Relaxed structures from a DFT study of interstitial O at the 30° Shockley partial in Ge (Fd-3m)

They can include metastable forms and reference structures, such as a clean host or a free molecule. Learned potentials proposed many of the starting structures, and made any amorphous part.

The defect in the dipole's cell (Ge576O), relaxed in r2SCAN:
577
Lattice="21.4749 -19.7064 0.976 20.3655 19.7064 -0.8394 0 0 16.0607" pbc="T T T"
Ge 12.517 9.42 -0.334
Ge 28.773 10.254 -0.282
Ge 17.227 6.143 -0.161
Ge 26.493 6.966 -0.196
Ge 26.473 9.414 -0.2
Ge 14.856 10.234 -0.209
Ge 14.883 12.705 -0.181
Ge 21.941 2.861 -0.058
Ge 17.28 3.685 -0.095
Ge 24.243 3.689 -0.089
Ge 24.188 6.142 -0.14
Ge 19.548 6.958 -0.134
Ge 19.528 9.416 -0.146
Ge 21.848 10.234 -0.144
Ge 21.856 12.692 -0.111
Ge 17.223 13.516 -0.117
Ge 24.17 13.514 -0.141
Ge 24.208 15.971 -0.072
Ge 17.28 15.977 -0.032
Ge 19.621 16.808 -0.014
Ge 19.743 -0.417 0.083
Ge 15.199 0.403 0.072
Ge 22.04 0.405 0.055
Ge 26.862 -2.854 0.24
Ge 12.935 -0.43 0.153
Ge 31.663 -3.603 0.349
Ge 12.971 -2.901 0.287
Ge 29.323 -6.95 0.421
Ge 10.749 -6.302 0.46
Ge 31.656 -6.093 0.519
Ge 10.743 -3.896 0.461
Ge 8.412 -7.022 0.585
Ge 6.144 -2.895 0.704
Ge 34.014 -2.834 0.908
Ge 6.203 -0.409 0.879
Ge 3.947 0.428 0.979
Ge 41.291 -0.426 1.115
Ge 39.006 0.416 1.176
Ge 4.232 2.887 1.204
Ge 34.249 -0.387 1.348
Ge 6.602 3.687 1.283
Ge 6.648 6.155 1.369
Ge 34.558 3.769 1.494
Ge 34.584 6.207 1.538
Ge 8.997 6.94 1.581
Ge 11.347 10.272 1.64
Ge 32.255 2.994 1.709
Ge 13.714 6.135 1.749
Ge 29.959 7.01 1.669
Ge 29.945 9.449 1.694
Ge 9.6 -0.654 1.794
Ge 11.435 2.81 1.754
Ge 13.755 3.669 1.832
Ge 27.708 3.707 1.85
Ge 27.666 6.16 1.801
Ge 16.043 6.957 1.83
Ge 16.032 9.421 1.812
Ge 25.315 10.229 1.818
Ge 25.315 12.679 1.846
Ge 30.018 -0.26 1.884
Ge 18.459 2.861 1.937
Ge 25.416 2.871 1.918
Ge 20.771 3.68 1.939
Ge 20.714 6.137 1.883
Ge 23.027 6.956 1.87
Ge 23.004 9.41 1.859
Ge 18.361 10.236 1.859
Ge 18.378 12.698 1.893
Ge 20.704 13.518 1.907
Ge 25.544 0.415 2.002
Ge 20.757 15.976 1.983
Ge 23.078 16.807 1.96
Ge 30.257 -2.668 2.06
Ge 16.286 -0.421 2.133
Ge 23.248 -0.416 2.052
Ge 11.749 0.383 2.133
Ge 18.586 0.407 2.089
Ge 18.762 -16.817 2.194
Ge 21.085 -15.986 2.173
Ge 21.137 -13.527 2.248
Ge 21.07 -3.69 2.208
Ge 16.422 -2.876 2.225
Ge 23.383 -2.87 2.21
Ge 16.525 -12.687 2.306
Ge 23.464 -12.709 2.264
Ge 16.526 -10.237 2.332
Ge 23.481 -10.247 2.296
Ge 18.837 -9.419 2.292
Ge 25.81 -9.432 2.344
Ge 18.814 -6.965 2.279
Ge 25.801 -6.968 2.324
Ge 14.174 -6.165 2.347
Ge 21.127 -6.146 2.268
Ge 14.13 -3.711 2.292
Ge 28.029 -3.678 2.296
Ge 32.219 0.633 2.333
Ge 28.131 -6.145 2.403
Ge 9.583 -3.01 2.434
Ge 30.493 -10.279 2.51
Ge 11.897 -9.46 2.456
Ge 11.883 -7.021 2.48
Ge 32.85 -6.946 2.568
Ge 7.257 -6.217 2.612
Ge 7.278 -3.778 2.657
Ge 35.199 -6.165 2.796
Ge 7.578 0.375 2.803
Ge 35.229 -3.699 2.901
Ge 37.602 -2.896 2.958
Ge 2.829 -0.426 2.979
Ge 0.545 0.417 3.041
Ge 37.886 -0.437 3.176
Ge 35.626 0.393 3.276
Ge 7.801 2.823 3.272
O 31.419 -2.645 3.428
Ge 35.692 2.881 3.448
Ge 10.177 6.081 3.625
Ge 33.429 7.011 3.565
Ge 10.172 3.584 3.686
Ge 31.103 3.88 3.686
Ge 31.093 6.287 3.688
Ge 12.512 6.939 3.727
Ge 12.517 9.424 3.682
Ge 28.79 10.237 3.732
Ge 26.505 6.971 3.817
Ge 26.478 9.421 3.814
Ge 14.855 10.237 3.809
Ge 14.88 12.708 3.843
Ge 14.95 2.853 3.884
Ge 28.872 2.888 3.854
Ge 17.272 3.678 3.923
Ge 24.252 3.685 3.926
Ge 17.219 6.137 3.855
Ge 24.2 6.141 3.874
Ge 19.542 6.955 3.882
Ge 19.527 9.414 3.868
Ge 21.847 10.235 3.87
Ge 21.862 12.694 3.901
Ge 17.219 13.518 3.907
Ge 24.18 13.515 3.871
Ge 24.228 15.974 3.936
Ge 28.9 0.412 3.96
Ge 21.95 2.862 3.956
Ge 17.272 15.98 3.992
Ge 19.609 16.808 4.005
Ge 19.794 -0.414 4.085
Ge 26.633 -0.408 4.063
Ge 15.073 0.4 4.121
Ge 22.091 0.408 4.059
Ge 22.218 -16.817 4.173
Ge 17.63 -15.983 4.226
Ge 24.558 -15.987 4.196
Ge 17.595 -3.696 4.232
Ge 24.563 -3.696 4.246
Ge 19.897 -2.87 4.202
Ge 12.766 -0.456 4.232
Ge 17.669 -13.525 4.293
Ge 24.619 -13.526 4.275
Ge 19.985 -12.703 4.266
Ge 26.959 -12.715 4.342
Ge 19.993 -10.244 4.297
Ge 15.367 -9.422 4.35
Ge 22.313 -9.427 4.3
Ge 15.346 -6.972 4.342
Ge 22.293 -6.968 4.285
Ge 24.616 -6.155 4.314
Ge 17.652 -6.15 4.287
Ge 12.972 -2.903 4.309
Ge 26.876 -2.855 4.291
Ge 13.068 -10.265 4.431
Ge 26.987 -10.245 4.367
Ge 29.339 -6.948 4.445
Ge 29.327 -9.432 4.488
Ge 10.701 -6.173 4.485
Ge 10.684 -3.71 4.492
Ge 8.408 -7.022 4.601
Ge 31.697 -6.145 4.567
Ge 6.186 -2.925 4.709
Ge 31.893 -3.686 4.806
Ge 6.399 -0.458 4.825
Ge 4.097 0.408 4.942
Ge 32.301 0.611 4.894
Ge 34.219 -2.886 5.007
Ge 41.225 -0.426 5.174
Ge 38.938 0.413 5.249
Ge 4.254 2.877 5.207
Ge 34.447 -0.427 5.266
Ge 6.616 3.678 5.277
Ge 6.657 6.149 5.373
Ge 34.582 3.771 5.477
Ge 34.59 6.209 5.547
Ge 32.292 2.965 5.589
Ge 9.003 6.938 5.591
Ge 29.954 7.016 5.734
Ge 29.943 9.453 5.736
Ge 11.357 10.251 5.674
Ge 11.403 2.792 5.783
Ge 13.702 6.123 5.768
Ge 27.661 6.158 5.82
Ge 16.035 6.947 5.846
Ge 16.03 9.412 5.826
Ge 25.313 10.226 5.833
Ge 30.265 -0.399 5.886
Ge 18.463 2.862 5.948
Ge 25.412 2.869 5.943
Ge 13.737 3.651 5.851
Ge 27.704 3.704 5.856
Ge 20.716 6.138 5.894
Ge 23.028 6.955 5.88
Ge 23.002 9.409 5.872
Ge 18.361 10.23 5.873
Ge 18.385 12.691 5.906
Ge 25.308 12.675 5.867
Ge 20.71 13.516 5.918
Ge 20.773 3.682 5.951
Ge 20.765 15.976 5.991
Ge 23.089 16.809 5.965
Ge 16.324 -0.422 6.097
Ge 23.223 -0.418 6.102
Ge 18.613 0.408 6.07
Ge 25.513 0.413 6.073
Ge 18.751 -16.818 6.218
Ge 21.077 -15.985 6.196
Ge 21.064 -3.692 6.225
Ge 16.426 -2.878 6.23
Ge 23.374 -2.872 6.228
Ge 21.132 -13.526 6.267
Ge 16.53 -12.686 6.315
Ge 23.459 -12.704 6.283
Ge 16.526 -10.236 6.347
Ge 23.481 -10.242 6.312
Ge 18.837 -9.419 6.309
Ge 18.811 -6.965 6.299
Ge 25.806 -6.963 6.338
Ge 21.124 -6.148 6.286
Ge 14.135 -3.714 6.312
Ge 28.106 -3.672 6.337
Ge 11.572 0.356 6.256
Ge 11.897 -9.464 6.443
Ge 25.812 -9.428 6.362
Ge 11.887 -7.027 6.442
Ge 14.179 -6.168 6.354
Ge 28.14 -6.141 6.421
Ge 30.497 -10.282 6.528
Ge 30.436 -2.814 6.506
Ge 32.857 -6.976 6.621
Ge 7.248 -6.223 6.633
Ge 9.549 -2.999 6.583
Ge 7.255 -3.786 6.705
Ge 35.205 -6.178 6.836
Ge 2.898 -0.423 6.936
Ge 7.39 0.413 6.927
Ge 35.331 -3.715 6.996
Ge 37.653 -2.889 7.021
Ge 0.611 0.417 7.011
Ge 37.745 -0.414 7.249
Ge 9.527 -0.647 7.258
Ge 7.763 2.845 7.306
Ge 35.441 0.454 7.359
Ge 35.657 2.918 7.475
Ge 10.168 6.082 7.646
Ge 33.432 7.01 7.578
Ge 10.153 3.589 7.708
Ge 31.158 3.693 7.677
Ge 31.14 6.158 7.69
Ge 12.509 6.928 7.749
Ge 12.523 9.407 7.707
Ge 28.772 10.254 7.747
Ge 26.494 6.964 7.832
Ge 26.472 9.414 7.828
Ge 14.862 10.222 7.828
Ge 29.077 0.436 7.911
Ge 14.964 2.852 7.895
Ge 28.869 2.887 7.857
Ge 17.278 3.685 7.935
Ge 24.243 3.687 7.941
Ge 17.226 6.143 7.869
Ge 24.188 6.141 7.89
Ge 19.547 6.958 7.895
Ge 19.528 9.416 7.884
Ge 21.847 10.235 7.885
Ge 14.895 12.688 7.863
Ge 21.855 12.693 7.919
Ge 17.233 13.511 7.92
Ge 24.169 13.517 7.888
Ge 26.766 -0.411 8.048
Ge 21.941 2.86 7.972
Ge 17.325 15.971 8.022
Ge 24.206 15.973 7.958
Ge 19.649 16.807 8.03
Ge 19.744 -0.417 8.113
Ge 15.198 0.403 8.1
Ge 22.041 0.405 8.085
Ge 22.233 -16.817 8.181
Ge 17.616 -15.982 8.248
Ge 24.572 -15.99 8.2
Ge 17.584 -3.694 8.248
Ge 19.886 -2.872 8.218
Ge 12.933 -0.43 8.182
Ge 17.661 -13.523 8.311
Ge 24.626 -13.529 8.283
Ge 19.98 -12.703 8.283
Ge 19.994 -10.244 8.312
Ge 22.314 -9.425 8.316
Ge 22.298 -6.966 8.299
Ge 17.639 -6.15 8.304
Ge 24.621 -6.149 8.327
Ge 24.564 -3.689 8.255
Ge 12.969 -2.901 8.316
Ge 26.885 -2.863 8.294
Ge 26.967 -12.724 8.351
Ge 26.988 -10.252 8.38
Ge 13.051 -10.248 8.447
Ge 15.361 -9.429 8.365
Ge 15.334 -6.978 8.359
Ge 29.327 -9.437 8.505
Ge 29.333 -6.952 8.461
Ge 10.748 -6.302 8.49
Ge 10.741 -3.896 8.489
Ge 8.411 -7.021 8.614
Ge 31.671 -6.1 8.574
Ge 31.682 -3.604 8.556
Ge 6.143 -2.895 8.734
Ge 34.061 -2.839 8.94
Ge 6.202 -0.409 8.91
Ge 3.945 0.428 9.009
Ge 41.296 -0.424 9.148
Ge 39.011 0.42 9.21
Ge 4.232 2.886 9.235
Ge 6.601 3.686 9.313
Ge 34.271 -0.384 9.383
Ge 6.648 6.153 9.4
Ge 34.563 3.769 9.525
Ge 34.584 6.208 9.569
Ge 8.998 6.937 9.612
Ge 32.258 3 9.739
Ge 29.958 7.011 9.694
Ge 29.944 9.45 9.722
Ge 11.351 10.261 9.679
Ge 9.599 -0.654 9.824
Ge 11.434 2.808 9.784
Ge 13.716 6.129 9.782
Ge 27.666 6.157 9.825
Ge 16.036 9.414 9.849
Ge 25.313 10.234 9.844
Ge 25.416 2.868 9.947
Ge 13.756 3.665 9.864
Ge 27.71 3.702 9.871
Ge 20.713 6.137 9.912
Ge 16.044 6.952 9.864
Ge 23.025 6.957 9.898
Ge 23.003 9.411 9.888
Ge 18.364 10.232 9.892
Ge 18.383 12.693 9.929
Ge 25.314 12.682 9.874
Ge 20.708 13.516 9.941
Ge 30.094 -0.391 10.021
Ge 25.548 0.412 10.033
Ge 18.456 2.861 9.966
Ge 20.768 3.681 9.967
Ge 20.77 15.974 10.026
Ge 23.087 16.807 9.997
Ge 23.249 -0.417 10.081
Ge 18.582 0.407 10.117
Ge 18.766 -16.814 10.227
Ge 21.088 -15.985 10.205
Ge 21.063 -3.691 10.236
Ge 23.374 -2.871 10.237
Ge 16.284 -0.421 10.162
Ge 11.748 0.382 10.163
Ge 21.138 -13.526 10.278
Ge 16.526 -12.687 10.336
Ge 23.465 -12.708 10.294
Ge 23.481 -10.247 10.326
Ge 18.836 -9.419 10.322
Ge 18.812 -6.965 10.309
Ge 21.125 -6.147 10.297
Ge 14.127 -3.711 10.321
Ge 28.086 -3.679 10.346
Ge 16.419 -2.876 10.253
Ge 16.525 -10.237 10.362
Ge 25.811 -9.433 10.374
Ge 25.799 -6.968 10.353
Ge 14.173 -6.165 10.376
Ge 28.128 -6.146 10.436
Ge 30.406 -2.814 10.447
Ge 32.243 0.643 10.378
Ge 30.495 -10.283 10.544
Ge 11.896 -9.46 10.485
Ge 11.882 -7.021 10.51
Ge 9.583 -3.01 10.464
Ge 32.851 -6.959 10.614
Ge 7.256 -6.216 10.642
Ge 7.278 -3.778 10.687
Ge 35.199 -6.169 10.827
Ge 7.577 0.374 10.833
Ge 35.249 -3.702 10.929
Ge 37.619 -2.898 10.993
Ge 2.831 -0.426 11.012
Ge 0.547 0.418 11.074
Ge 37.895 -0.437 11.21
Ge 35.638 0.4 11.309
Ge 7.801 2.822 11.303
Ge 35.698 2.886 11.48
Ge 33.429 7.013 11.595
Ge 10.172 3.582 11.717
Ge 31.097 3.888 11.712
Ge 10.177 6.078 11.656
Ge 31.091 6.294 11.715
Ge 12.52 9.416 11.715
Ge 12.514 6.932 11.759
Ge 26.5 6.982 11.835
Ge 26.476 9.428 11.838
Ge 14.856 10.237 11.84
Ge 28.79 10.238 11.76
Ge 14.95 2.851 11.916
Ge 28.865 2.899 11.877
Ge 24.247 3.687 11.95
Ge 17.221 6.135 11.888
Ge 24.198 6.143 11.9
Ge 19.543 6.954 11.913
Ge 19.529 9.412 11.901
Ge 21.848 10.234 11.902
Ge 14.878 12.709 11.874
Ge 21.864 12.693 11.934
Ge 17.218 13.517 11.938
Ge 24.182 13.515 11.903
Ge 28.898 0.426 11.994
Ge 21.946 2.864 11.983
Ge 17.273 3.676 11.954
Ge 17.271 15.978 12.028
Ge 24.234 15.973 11.972
Ge 19.609 16.807 12.041
Ge 19.789 -0.414 12.112
Ge 26.634 -0.41 12.093
Ge 22.084 0.409 12.083
Ge 22.22 -16.816 12.205
Ge 24.56 -15.987 12.227
Ge 19.89 -2.869 12.23
Ge 15.073 0.399 12.151
Ge 17.634 -15.979 12.258
Ge 17.671 -13.522 12.324
Ge 24.619 -13.526 12.306
Ge 19.986 -12.702 12.296
Ge 19.993 -10.244 12.327
Ge 22.313 -9.427 12.33
Ge 22.291 -6.969 12.314
Ge 24.612 -6.154 12.342
Ge 17.651 -6.149 12.317
Ge 17.59 -3.696 12.26
Ge 24.551 -3.695 12.268
Ge 12.972 -2.903 12.339
Ge 26.863 -2.859 12.303
Ge 12.766 -0.456 12.262
Ge 26.959 -12.715 12.372
Ge 26.986 -10.245 12.397
Ge 15.367 -9.421 12.38
Ge 15.346 -6.972 12.372
Ge 13.068 -10.263 12.461
Ge 29.326 -9.433 12.52
Ge 29.335 -6.949 12.469
Ge 10.701 -6.172 12.514
Ge 10.684 -3.71 12.522
Ge 31.691 -3.599 12.483
Ge 8.408 -7.021 12.63
Ge 31.674 -6.095 12.572
Ge 6.191 -2.925 12.743
Ge 34.078 -2.858 12.929
Ge 6.4 -0.458 12.856
Ge 32.307 0.642 12.943
Ge 4.099 0.408 12.974
Ge 41.227 -0.426 13.207
Ge 4.255 2.877 13.239
Ge 34.443 -0.421 13.288
Ge 38.941 0.414 13.282
Ge 6.616 3.678 13.308
Ge 6.657 6.148 13.404
Ge 34.584 3.778 13.507
Ge 32.288 2.994 13.621
Ge 34.592 6.215 13.578
Ge 9.003 6.937 13.621
Ge 11.348 10.266 13.689
Ge 11.404 2.791 13.814
Ge 13.703 6.121 13.8
Ge 27.652 6.185 13.838
Ge 29.953 7.021 13.763
Ge 29.944 9.457 13.765
Ge 30.25 -0.351 13.923
Ge 13.738 3.65 13.884
Ge 27.685 3.742 13.861
Ge 20.717 6.137 13.925
Ge 16.035 6.948 13.878
Ge 23.029 6.955 13.91
Ge 16.03 9.414 13.857
Ge 23.004 9.409 13.903
Ge 18.361 10.23 13.904
Ge 25.314 10.225 13.863
Ge 18.383 12.691 13.937
Ge 25.31 12.674 13.898
Ge 20.709 13.516 13.949
Ge 18.464 2.861 13.98
Ge 25.405 2.876 13.967
Ge 20.773 3.681 13.981
Ge 20.764 15.975 14.024
Ge 23.089 16.808 13.998
Ge 16.324 -0.422 14.128
Ge 23.211 -0.415 14.125
Ge 18.613 0.408 14.1
Ge 25.496 0.419 14.09
Ge 21.078 -15.984 14.228
Ge 23.361 -2.87 14.249
Ge 18.752 -16.817 14.25
Ge 21.133 -13.525 14.298
Ge 16.531 -12.682 14.346
Ge 23.459 -12.703 14.313
Ge 23.48 -10.241 14.342
Ge 18.838 -9.418 14.34
Ge 18.811 -6.964 14.329
Ge 21.123 -6.147 14.316
Ge 14.135 -3.714 14.343
Ge 21.056 -3.692 14.25
Ge 28.089 -3.66 14.342
Ge 16.427 -2.878 14.261
Ge 11.574 0.356 14.287
Ge 16.527 -10.233 14.377
Ge 25.811 -9.426 14.391
Ge 25.803 -6.96 14.365
Ge 14.18 -6.167 14.385
Ge 28.134 -6.132 14.441
Ge 30.42 -2.794 14.365
Ge 11.898 -9.462 14.473
Ge 11.888 -7.026 14.473
Ge 30.495 -10.282 14.556
Ge 32.841 -6.955 14.625
Ge 9.552 -3 14.615
Ge 7.25 -6.224 14.664
Ge 7.258 -3.787 14.737
Ge 35.184 -6.159 14.85
Ge 35.217 -3.689 14.968
Ge 37.582 -2.889 15.019
Ge 2.899 -0.424 14.968
Ge 0.612 0.417 15.043
Ge 7.392 0.413 14.958
Ge 9.529 -0.647 15.289
Ge 37.738 -0.418 15.274
Ge 7.764 2.846 15.336
Ge 35.435 0.447 15.391
Ge 35.652 2.914 15.504
Ge 33.434 7.016 15.609
Ge 10.154 3.59 15.739
Ge 31.156 3.708 15.712
Ge 10.168 6.084 15.675
Ge 31.141 6.169 15.722
Ge 12.507 6.937 15.775
Ge 29.014 0.538 15.887
Ge 14.965 2.852 15.927
Ge 28.844 2.962 15.857
Ge 26.743 -0.396 16.063
Ge 22.234 -16.817 16.212
Ge 24.572 -15.99 16.231
Ge 17.612 -15.984 16.278
Ge 17.66 -13.524 16.342
Ge 24.625 -13.528 16.314
Ge 19.979 -12.704 16.314
Ge 19.994 -10.244 16.343
Ge 22.314 -9.425 16.347
Ge 22.299 -6.965 16.33
Ge 17.641 -6.149 16.335
Ge 17.586 -3.693 16.28
Ge 24.549 -3.685 16.271
Ge 19.889 -2.871 16.25
Ge 26.966 -12.724 16.381
Ge 26.986 -10.252 16.409
Ge 15.362 -9.427 16.396
Ge 15.335 -6.976 16.39
Ge 24.622 -6.146 16.356
Ge 13.052 -10.244 16.477
Ge 29.323 -9.435 16.532
